Relaxed structures: amorphous Al40Nb38Hf22 oxide

A learned potential made each cell by melting and quenching, and DFT then relaxed it at 0 K.

A cell of the glass, with its volume free (Al13Hf7Nb13O66), relaxed in r2SCAN+rVV10:
99
Lattice="10.5195 0 0 0 10.5195 0 0 0 10.5195" pbc="T T T"
Hf 5.761 0.684 0.435
Nb 2.966 2.378 0.371
Nb 8.724 2.477 0.396
O 1.239 3.505 0.358
O 7.357 7.345 0.364
Al 0.39 5.272 0.476
O 9.531 6.48 0.626
O 4.7 8.15 0.635
O 4.453 5.015 0.713
O 4.776 2.468 0.879
Nb 3.526 6.581 0.917
O 1.718 6.373 0.986
Al 5.848 3.922 1.084
O 7.223 5.077 1.242
O 7.127 2.02 1.278
O 1.991 1.2 1.564
O 9.902 2.161 1.704
O 8.961 8.786 1.854
O 5.626 10.195 2.065
Al 0.959 2.972 2.173
O 2.789 3.419 2.244
Hf 8.173 6.608 2.233
O 0.227 4.636 2.383
O 3.872 6.94 2.801
O 6.74 7.761 2.836
O 3.258 9.512 2.876
O 5.619 3.743 2.965
Nb 5.105 8.607 3.026
O 0.611 9.915 3.035
Nb 2.272 0.383 3.371
O 8.386 4.87 3.508
Al 3.952 3.279 3.552
Nb 9.588 9.207 3.639
O 9.592 7.131 3.662
O 1.015 2.133 3.77
O 3.834 1.56 4.121
Nb -0.001 5.447 4.121
Nb 7.168 3.529 4.155
O 1.624 6.12 4.229
O 8.587 0.029 4.326
O 5.418 9.822 4.619
O 5.215 7.49 4.73
O 6.546 1.777 4.776
O 3.779 4.329 4.938
O 8.933 2.627 5.015
Hf 3.456 6.536 5.146
O 1.633 0.262 5.249
Al 5.056 0.928 5.427
O 0.316 3.995 5.358
O 2.612 8.233 5.419
O 10.249 8.803 5.544
Nb 0.639 1.998 5.637
Al 8.047 1.08 5.725
O 6.863 4.321 5.708
O 9.408 5.842 6.045
O 7.429 7.975 6.195
Nb 5.694 8.684 6.282
Al 1.385 9.046 6.264
O 9.976 0.865 6.642
Al 3.532 3.844 6.648
O 6.925 10.513 6.63
O 2.183 2.492 6.675
Nb 9.034 3.975 6.652
O 4.275 10.334 6.748
O 4.663 2.252 6.809
O 2.609 5.459 6.918
O 4.584 7.196 6.927
Hf 9.253 7.644 6.946
O 7.89 2.35 7.122
O 0.808 7.692 7.526
O 10.382 3.336 7.719
O 4.852 4.511 7.698
O 1.688 10.161 7.684
Hf 3.24 1.015 7.965
Hf 6.288 3.098 8.009
O 7.886 4.705 8.028
Al 1.802 6.394 8.222
Al 4.587 6.114 8.28
O 8.859 9.517 8.31
O 5.923 8.894 8.354
Al 7.114 10.27 8.397
Nb 0.041 0.164 8.666
O 8.808 7.005 8.839
O 6.245 1.254 8.968
O 2.999 3.111 9.048
Al 1.137 3.467 9.003
O 1.172 1.599 9.185
O 0.883 5.251 9.182
O 6.032 6.379 9.245
O 3.241 6.677 9.283
O 9.108 1.266 9.575
O 6.663 3.753 9.915
Nb 7.788 5.581 9.856
O 3.765 0.727 9.955
Al 6.013 8.094 9.958
O 0.249 9.5 10.057
O 9.313 4.19 10.315
Hf 8.991 8.528 10.345
O 7.163 9.728 10.254

A cell of the glass, with its volume free (Al14Hf8Nb12O67), relaxed in r2SCAN+rVV10:
101
Lattice="10.9274 0 0 0 10.9274 0 0 0 10.9274" pbc="T T T"
Al 6.289 4.477 0.09
O 2.392 8.393 0.236
O 8.769 2.83 0.279
O 3.361 2.279 0.478
O 1.545 5.335 0.473
O 9.368 0.535 0.898
O 0.684 2.118 0.923
O 8.093 7.643 0.913
Nb 3.254 4.652 1.044
Nb 9.286 9.202 0.995
Al 5.08 2.242 1.124
O 2.036 10.835 1.159
O 6.376 0.995 1.318
O 7.46 5.207 1.327
O 10.48 7.389 1.29
O 5.115 4.003 1.448
Nb 9.332 5.78 1.394
Al 6.589 6.83 1.393
Al 3.103 9.499 1.427
Hf 1.562 6.996 1.501
Nb 9.999 2.182 1.697
O 3.514 6.283 1.84
O 4.686 9.468 2.135
O 10.078 4.213 2.235
O 7.778 9.91 2.154
Hf 2.234 1.62 2.276
O 2.453 3.74 2.524
Al 5.584 0.018 2.555
O 4.278 1.286 2.585
O 10.219 9.498 2.742
O 2.394 8.584 2.855
O 6.087 7.35 2.987
O 0.945 6.204 3.282
O 8.747 6.263 3.323
O 9.44 1.177 3.422
O 0.545 2.479 3.386
O 1.49 0.308 3.835
Nb 0.727 4.447 3.877
Nb 4.505 8.224 3.936
Nb 8.491 10.329 3.87
Hf 0.9 9.389 4.018
O 6.371 10.537 4.057
Al 10.904 1.192 4.538
Nb 7.532 6.811 4.553
O 8.367 8.624 4.626
O 3.733 6.773 4.699
O 6.193 5.357 4.967
O 3.999 9.695 5.045
O 10.22 4.553 5.17
O 10.382 10.392 5.173
O 1.749 4.332 5.36
O 5.839 7.951 5.435
O 8.104 0.097 5.665
O 1.657 8.666 5.748
O 0.097 2.144 6.003
Hf 6.142 10.245 6.096
Nb 4.996 6.048 6.222
O 8.223 6.555 6.188
O 5.777 1.14 6.605
Al 2.922 9.759 6.647
Al 9.282 9.992 6.693
O 2.029 0.359 6.827
Nb 0.214 4.372 6.853
O 3.33 5.683 7.145
Al 0.887 7.891 7.146
O 0.786 6.141 7.189
O 10.086 8.323 7.194
O 5.201 3.964 7.303
O 7.644 9.55 7.447
O 4.508 9.742 7.483
Al 9.084 6.885 7.633
Nb 0.654 1.33 7.66
O 1.836 3.358 7.714
O 5.773 6.616 7.74
O 10.256 0.078 7.834
O 9.528 5.186 7.849
Hf 5.976 2.182 8.213
Nb 3.491 4.123 8.194
O 1.881 8.899 8.228
O 10.509 3.022 8.302
O 3.971 2.163 8.701
O 7.936 2.153 8.81
O 8.129 7.366 9.018
Al 7.543 9.031 9.1
Al 4.97 9.923 9.169
O 6.12 0.345 9.305
Hf 8.945 3.892 9.322
Al 6.467 6.663 9.349
O 7.13 4.871 9.442
O 1.48 0.922 9.466
O 5.927 8.523 9.58
Al 3.124 1.32 9.966
O 3.692 4.644 9.958
Hf 1.514 9.826 9.985
O 3.627 10.527 10.121
O 8.175 9.99 10.38
O 6.046 2.718 10.512
Hf 7.659 1.074 10.631
O 9.726 5.241 10.626
O 10.666 9.385 10.607
O 5.686 6.278 10.919

A cell of the glass, with its volume free (Al13Hf7Nb13O66), relaxed in r2SCAN+rVV10:
99
Lattice="10.9588 0 0 0 10.9588 0 0 0 10.9588" pbc="T T T"
Hf 2.357 4.915 0.039
O 4.782 10.001 0.145
O 10.137 0.914 0.3
O 4.668 1.93 0.592
O 6.419 4.581 0.635
O 10.182 7.855 0.636
O 2.186 0.705 0.664
O 9.428 5.204 0.676
Nb 10.398 9.659 0.651
O 6.737 8.409 0.815
O 8.418 2.581 0.932
Al 4.883 3.65 1.106
O 3.864 7.664 1.132
O 1.377 6.403 1.212
Al 2.072 8.058 1.246
Al 8.057 4.254 1.306
Al 10.533 6.366 1.499
O 3.405 4.59 1.709
O 0.998 9.389 1.784
O 9.077 10.187 1.937
Al 9.741 1.696 1.956
Hf 5.211 8.996 1.966
Hf 1.944 0.569 2.719
O 3.465 9.972 2.679
O 0.075 0.746 2.778
O 5.102 3.294 2.836
O 10.3 3.164 2.905
O 6.263 10.61 2.87
O 7.757 4.223 3.031
O 2.24 2.518 3.179
O 10.546 6.496 3.196
O 8.483 1.445 3.362
Al 3.349 3.947 3.359
O 7.793 8.45 3.449
Nb 7.956 10.449 3.481
O 6.011 5.985 3.795
O 5.026 8.401 3.935
Al 0.778 3.371 3.989
Al 6.038 4.224 3.975
O 1.793 4.857 3.996
Al 1.01 6.458 4.158
O 2.188 7.844 4.155
Nb 8.708 3.122 4.359
Nb 3.356 9.239 4.509
Nb 6.923 7.332 4.613
O 2.526 0.087 4.758
O 4.297 4.352 4.865
O 7.086 3.489 5.231
O 10.215 4.13 5.15
O 8.203 10.499 5.345
O 8.264 6.263 5.432
O 1.062 2.422 5.534
O 0.363 6.649 5.802
O 9.249 1.952 6.005
O 6.546 8.224 6.211
O 4.169 9.439 6.235
Nb 9.823 5.848 6.419
Al 8.248 0.674 6.693
Hf 2.171 1.168 6.708
Al 10.66 2.819 6.669
Hf 3.835 4.7 6.732
O 6.574 1.27 6.776
O 3.798 2.485 7.042
O 4.462 6.626 6.977
O 1.556 10.28 7.072
O 2.035 5.016 7.328
Nb 5.105 8.324 7.463
O 10.029 4.21 7.556
O 0.62 1.861 7.884
Nb 5.586 2.224 7.938
O 5.44 4.307 7.97
O 9.625 6.554 8.09
O 1.107 7.834 8.165
O 8.666 0.696 8.427
Al 1.593 6.21 8.513
O 6.387 9.248 8.597
O 3.686 8.891 8.711
Nb 1.693 9.446 8.75
O 4.978 0.913 9.016
O 2.507 0.647 9.087
O 6.966 2.738 9.3
O 7.697 5.348 9.436
Hf 9.705 4.942 9.473
O 2.958 6.329 9.634
O 9.908 2.897 9.715
Nb 5.904 5.213 9.712
O 5.4 7.018 9.657
O 0.614 5.463 9.771
Hf 0.726 1.556 9.95
O 0.355 10.275 9.852
Nb 8.37 1.686 10.023
O 8.899 9.359 10.142
Al 3.801 7.806 10.22
Nb 7.132 9.521 10.315
O 4.318 4.239 10.388
Nb 3.847 0.612 10.64
O 2.244 8.703 10.575
O 1.633 3.122 10.651
O 7.221 0.368 10.846

A cell of the glass, with its volume free (Al13Hf7Nb13O66), relaxed in r2SCAN+rVV10:
99
Lattice="10.6436 0 0 0 10.6436 0 0 0 10.6436" pbc="T T T"
Nb 6.92 8.512 0.012
Al 4.46 2.565 0.082
O 1.36 4.57 0.1
O 1.114 1.91 0.283
O 10.111 10.394 0.287
Al 4.399 6.504 0.534
O 5.032 8.263 0.479
O 5.671 3.493 0.913
O 8.78 1.986 1.011
O 8.231 4.553 1.003
O 3.603 1.445 1.145
O 8.098 7.584 1.074
Nb 3.842 10.07 1.107
O 1.837 10.318 1.34
O 2.805 6.5 1.412
O 0.293 6.315 1.532
O 5.521 0.073 1.781
Al 0.147 10.172 1.922
O 3.137 3.778 2.071
Al 1.73 5.054 2.086
O 5.099 5.885 2.142
Hf 1.896 2.031 2.175
Hf 9.243 3.413 2.424
O 0.582 3.603 2.424
Hf 9.401 7.109 2.537
Al 4.972 4.136 2.586
O 3.732 9.027 2.664
O 10.252 8.83 2.796
O 0.194 0.916 3.04
O 6.338 8.544 3.115
O 8.993 5.2 3.347
O 6.642 3.81 3.374
Hf 4.739 7.322 3.488
Nb 5.732 10.219 3.626
O 1.633 5.616 3.825
O 2.598 1.55 4.028
O 8.775 2.481 4.113
O 5.181 1.637 4.192
O 7.303 0.305 4.252
O 4.253 4.138 4.349
O 8.728 7.332 4.485
Nb 6.957 2.295 4.649
O 5.969 6.488 4.744
Al 0.198 0.445 4.766
Hf 7.564 5.473 4.801
O 3.315 7.142 4.94
O 1.558 9.924 4.905
O 4.596 9.466 5.015
Nb 3.488 2.683 5.168
O 1.807 3.595 5.6
Nb 1.982 5.72 5.593
Al 8.959 8.521 5.733
Nb 2.836 8.948 5.742
O 9.649 10.135 5.694
O 6.863 3.835 5.859
O 0.084 1.643 6.139
O 0.112 5.309 6.128
O 7.324 8.914 6.337
Al 0.17 3.401 6.474
O 7.103 1.584 6.577
O 1.681 7.51 6.662
O 4.128 1.87 6.776
O 7.787 6.193 6.758
O 3.336 5.055 6.945
O 9.078 3.794 7.082
Al 7.137 10.516 7.103
O 9.701 7.712 7.157
Al 10.043 0.433 7.339
Al 6.765 7.556 7.32
O 3.109 9.76 7.322
Al 7.369 3.166 7.493
O 5.184 6.895 7.551
Nb 9.476 5.717 7.709
O 0.534 9.889 7.948
O 5.628 10.145 7.859
Al 0.593 8.107 8.029
O 0.791 3.807 8.094
O 8.484 0.096 8.171
Nb 4.176 0.588 8.249
O 6.013 4.15 8.311
Nb 4.508 5.389 8.349
O 2.332 1.407 8.719
O 0.31 6.391 8.765
O 10.333 1.413 8.956
O 7.263 7.969 8.969
O 8.421 5.322 9.184
O 7.74 2.665 9.289
O 5.141 1.489 9.544
Nb 1.664 3.134 9.536
O 3.546 3.637 9.603
O 3.365 6.352 9.628
O 1.216 8.476 9.774
Hf 1.252 10.597 9.778
O 3.382 10.08 9.885
Nb 8.781 1.015 10.08
O 5.781 5.811 10.199
Nb 7.089 4.34 10.282
Hf 1.433 6.634 10.501
O 7.441 10.282 10.577

A cell of the glass, with its volume free (Al14Hf8Nb12O67), relaxed in r2SCAN+rVV10:
101
Lattice="10.6873 0 0 0 10.6873 0 0 0 10.6873" pbc="T T T"
O 4.876 0.221 0
O 2.999 4.264 0.034
Al 4.735 4.491 0.179
Al 6.451 9.936 0.234
O 0.308 4.125 0.276
O 8.581 7.973 0.488
O 6.022 8.277 0.526
O 3.193 8.748 0.488
O 7.323 4.485 0.562
Al 0.203 5.948 0.609
O 5.3 2.881 0.705
Nb 7.295 6.436 0.726
Nb 7.406 2.632 0.807
O 5.169 6.035 0.885
O 0.441 7.777 0.919
Al 4.218 1.57 0.988
Hf 10.348 0.691 1.186
Al 4.424 7.7 1.233
O 1.331 10.275 1.237
O 7.188 0.4 1.359
O 9.189 2.459 1.497
O 9.307 5.809 1.544
Al 1.788 8.571 1.954
O 1.021 5.476 2.169
O 2.922 7.061 2.176
O 9.392 9.98 2.194
O 0.837 2.17 2.38
Hf 9.373 7.824 2.486
O 3.727 1.085 2.573
Hf 10.373 3.909 2.607
O 7.121 6.775 2.551
O 6.911 2.859 2.74
O 4.999 8.601 2.847
Al 7.838 10.453 3.04
O 0.449 8.243 3.244
O 3.574 3.797 3.369
O 2.601 9.399 3.473
Nb 2.457 5.73 3.56
Al 5.791 7.208 3.586
Hf 2.314 2.271 3.746
O 6.205 0.335 3.788
O 8.042 8.829 3.816
O 4.569 5.965 3.869
Nb 4.309 10.228 3.887
O 1.141 4.134 4.094
O 8.568 0.896 4.237
O 9.272 3.432 4.255
O 9.1 6.535 4.274
Nb 7.018 2.172 4.402
O 0.489 0.113 4.691
O 1.939 6.942 4.762
Nb 4.889 4.317 4.92
O 6.822 4.391 4.854
O 3.243 0.85 4.966
O 5.188 2.437 5.003
Nb 1.061 9.035 4.968
O 6.37 7.372 5.164
Nb 8.42 7.765 5.46
O 1.348 2.279 5.633
O 4.646 9.515 5.562
O 2.969 4.637 5.698
Hf 9.951 1.427 5.811
O 10.062 8.628 5.856
Hf 8.742 4.491 5.979
O 7.903 2.336 6.167
O 10.633 5.445 6.158
Nb 1.21 4.169 6.41
Al 5.69 8.418 6.373
O 2.173 9.368 6.38
O 7.225 9.273 6.545
Hf 2.456 0.696 6.812
O 10.111 3.165 6.842
O 5.164 4.501 6.817
O 7.97 6.332 6.755
O 0.524 0.674 7.349
O 5.396 7.232 7.61
O 8.799 0.726 7.785
O 3.155 2.416 7.776
O 7.687 4.12 7.796
Al 7.615 2.313 7.983
Al 4.655 3.261 7.963
Nb 6.436 5.716 7.991
Al 7.916 9.87 8
O 5.802 1.872 8.064
O 1.408 4.22 8.344
O 9.019 8.59 8.373
O 3.586 10.56 8.401
Al 10.363 0.413 8.866
Al 5.162 0.45 8.9
O 6.607 10.124 9.124
O 5.224 4.471 9.173
O 0.895 9.527 9.228
O 7.18 6.442 9.477
O 10.512 6.504 9.608
O 7.758 2.167 9.757
Nb 10.114 8.286 9.82
O 0.452 1.592 9.956
Nb 1.616 3.272 9.952
Hf 2.494 10.299 10.218
O 9.496 10.391 10.269
O 2.814 1.665 10.622

A cell of the glass, with its volume free (Al13Hf7Nb13O66), relaxed in r2SCAN+rVV10:
99
Lattice="10.8415 0 0 0 10.8415 0 0 0 10.8415" pbc="T T T"
O 2.264 5.441 0.035
O 1.105 2.441 0.108
O 4.629 4.221 0.174
O 10.117 10.28 0.166
O 5.626 1.739 0.338
Nb 9.449 4.017 0.548
O 4.186 7.029 0.634
O 7.104 8.393 0.778
O 8.45 5.549 0.901
O 4.904 9.744 0.943
O 7.698 3.175 0.954
Nb 8.451 9.845 1.018
O 1.459 8.277 1.092
Nb 4.25 0.59 1.194
Al 3.546 5.415 1.231
Hf 6.37 4.69 1.374
O 2.457 0.446 1.796
O 8.2 0.508 2.041
O 10.467 3.796 2.008
Nb 5.34 8.154 2.08
O 6.129 6.5 2.273
O 9.202 8.819 2.315
O 4.545 4.483 2.474
O 2.588 5.939 2.709
O 4.884 1.116 2.822
Nb 1.91 7.711 2.791
O 3.738 8.42 3.039
Al 1.475 0.251 3.23
O 10.788 1.229 3.19
O 6.965 4.147 3.318
O 0.155 7.105 3.303
O 0.936 9.469 3.489
Al 8.849 0.99 3.641
O 6.372 8.873 3.579
O 2.046 3.49 3.653
Al 10.172 8.757 3.75
Nb 0.221 3.072 3.882
O 9.03 2.664 4.082
Nb 3.757 4.368 4.198
O 7.119 0.87 4.444
Al 5.441 1.409 4.424
O 10.216 4.755 4.524
O 9.086 10.204 4.493
Al 7.254 9.965 4.638
O 2.201 0.773 4.745
Nb 8.166 4.369 4.667
O 4.787 3.001 4.826
O 7.943 6.242 4.796
O 4.696 6.039 4.872
O 2.057 7.329 5.142
Hf 0.298 6.427 5.305
O 9.962 8.029 5.367
O 4.872 0.076 5.453
Hf 6.359 7.208 5.509
O 0.331 2.542 5.692
O 2.742 4.918 5.852
Al 3.408 6.661 6.094
O 7.252 8.985 6.082
O 4.48 8.154 6.299
Nb 1.589 1.305 6.418
O 7.598 3.899 6.372
O 0.261 10.522 6.483
Nb 9.578 9.57 6.681
O 2.845 2.537 6.833
Nb 4.498 9.929 6.931
O 0.278 5.729 7.147
O 6.328 6.306 7.185
Al 3.223 4.235 7.472
O 2.852 10.735 7.467
O 8.559 10.721 7.748
O 4.943 3.947 7.912
O 3.304 6.154 7.9
O 9.968 8.279 7.911
Hf 6.854 4.648 8.104
O 5.695 10.645 8.118
O 0.577 1.558 8.356
Al 7.248 10.154 8.743
O 8.525 5.797 8.829
Hf 10.435 6.48 8.775
O 7.234 8.406 8.991
O 2.724 3.605 9.068
O 3.698 8.909 9.077
Al 2.864 10.441 9.241
O 6.76 2.877 9.259
O 1.189 7.566 9.483
Hf 4.646 2.8 9.638
Hf 3.116 7.103 9.669
O 1.259 10.254 9.856
O 3.563 0.997 10.044
Nb 0.155 1.147 10.042
O 10.709 4.683 9.993
Al 1.517 4.019 10.22
O 6.428 5.737 10.19
Nb 7.714 7.119 10.202
O 7.516 0.068 10.306
O 9.309 2.122 10.361
O 9.613 7.752 10.474
Al 7.395 1.847 10.6
Al 0.37 8.796 10.594
